Relaxed surfaces of ZrAuGa (P-6m2)

Miller indices refer to the conventional cell with roughly a = 4.3 Å, c = 6.8 Å. A slab's termination, or an adsorbate's site, needn't be the most stable one. Unless it was free, the lattice is the bulk crystal's, which may come from another functional.

A (0001) slab (4 Au, 4 Ga and 4 Zr atoms), relaxed in RPBE with the first 6 atoms held:
12
Lattice="4.4196 0 0 -2.2098 3.8275 0 0 0 27.1855" pbc="T T F"
Ga 2.21 1.276 10.917
Au 0 2.552 11.4
Zr 0 0 12.862
Au 0 2.552 14.324
Ga 2.21 1.276 14.807
Zr 0 0 16.274
Ga 2.21 1.276 7.911
Au 0 2.552 7.884
Zr 0 0 9.43
Ga 2.21 1.276 17.681
Au 0 2.552 18.487
Zr 0 0 19.348

A (0001) slab with CO added as an adsorbate (12 Au, 1 C, 12 Ga, 1 O and 12 Zr atoms), relaxed in RPBE with the first 27 atoms held:
38
Lattice="0 7.6549 0 -6.6294 3.8275 0 0 0 27.1855" pbc="T T F"
Au -4.42 2.552 6.634
Au 0 2.552 6.634
Au -2.21 6.379 6.634
Ga -2.21 1.276 6.661
Ga -4.42 5.103 6.661
Ga 0 5.103 6.661
Zr 0 0 8.18
Zr -2.21 3.827 8.18
Zr -4.42 7.655 8.18
Ga -2.21 1.276 9.667
Ga -4.42 5.103 9.667
Ga 0 5.103 9.667
Au -4.42 2.552 10.15
Au 0 2.552 10.15
Au -2.21 6.379 10.15
Zr 0 0 11.612
Zr -2.21 3.827 11.612
Zr -4.42 7.655 11.612
Au -4.42 2.552 13.074
Au 0 2.552 13.074
Au -2.21 6.379 13.074
Ga -2.21 1.276 13.557
Ga -4.42 5.103 13.557
Ga 0 5.103 13.557
Zr 0 0 15.024
Zr -2.21 3.827 15.024
Zr -4.42 7.655 15.024
Au -2.236 6.364 16.285
Ga -2.197 1.407 16.535
Ga -6.509 8.877 16.535
Ga -4.552 5.027 16.563
Au -4.392 2.535 17.483
Au 0 2.584 17.483
Zr -2.212 4.287 18.308
Zr -4.023 7.423 18.308
Zr -0.38 7.435 18.268
C -1.993 6.504 19.212
O -3.124 5.851 19.641

A (0001) slab with CO added as an adsorbate (12 Au, 1 C, 12 Ga, 1 O and 12 Zr atoms), relaxed in RPBE with the first 27 atoms held:
38
Lattice="0 7.6549 0 -6.6294 3.8275 0 0 0 27.1855" pbc="T T F"
Au -4.42 2.552 6.634
Au 0 2.552 6.634
Au -2.21 6.379 6.634
Ga -2.21 1.276 6.661
Ga -4.42 5.103 6.661
Ga 0 5.103 6.661
Zr 0 0 8.18
Zr -2.21 3.827 8.18
Zr -4.42 7.655 8.18
Ga -2.21 1.276 9.667
Ga -4.42 5.103 9.667
Ga 0 5.103 9.667
Au -4.42 2.552 10.15
Au 0 2.552 10.15
Au -2.21 6.379 10.15
Zr 0 0 11.612
Zr -2.21 3.827 11.612
Zr -4.42 7.655 11.612
Au -4.42 2.552 13.074
Au 0 2.552 13.074
Au -2.21 6.379 13.074
Ga -2.21 1.276 13.557
Ga -4.42 5.103 13.557
Ga 0 5.103 13.557
Zr 0 0 15.024
Zr -2.21 3.827 15.024
Zr -4.42 7.655 15.024
Ga -2.273 8.894 16.341
Ga -4.372 5.076 16.512
Au -6.583 6.406 16.468
Ga -6.629 8.986 16.513
Au -2.221 6.218 17.29
Au -4.564 10.278 17.29
Zr -0.248 0.327 18.255
Zr -2.051 3.45 18.256
Zr -3.484 8.195 18.781
C -1.853 1.481 19.495
O -0.67 2.165 19.535

A (0001) slab (12 Au, 12 Ga and 12 Zr atoms), relaxed in RPBE with the first 27 atoms held:
36
Lattice="0 7.6549 0 -6.6294 3.8275 0 0 0 27.1855" pbc="T T F"
Au -4.42 2.552 6.634
Au 0 2.552 6.634
Au -2.21 6.379 6.634
Ga -2.21 1.276 6.661
Ga -4.42 5.103 6.661
Ga 0 5.103 6.661
Zr 0 0 8.18
Zr -2.21 3.827 8.18
Zr -4.42 7.655 8.18
Ga -2.21 1.276 9.667
Ga -4.42 5.103 9.667
Ga 0 5.103 9.667
Au -4.42 2.552 10.15
Au 0 2.552 10.15
Au -2.21 6.379 10.15
Zr 0 0 11.612
Zr -2.21 3.827 11.612
Zr -4.42 7.655 11.612
Au -4.42 2.552 13.074
Au 0 2.552 13.074
Au -2.21 6.379 13.074
Ga -2.21 1.276 13.557
Ga -4.42 5.103 13.557
Ga 0 5.103 13.557
Zr 0 0 15.024
Zr -2.21 3.827 15.024
Zr -4.42 7.655 15.024
Ga -2.21 1.28 16.43
Ga -4.423 5.101 16.43
Ga -6.626 8.928 16.43
Au -4.42 2.552 17.24
Au 0 2.551 17.24
Au -2.21 6.379 17.236
Zr -2.21 3.829 18.098
Zr -4.418 7.654 18.098
Zr -0.002 7.654 18.098
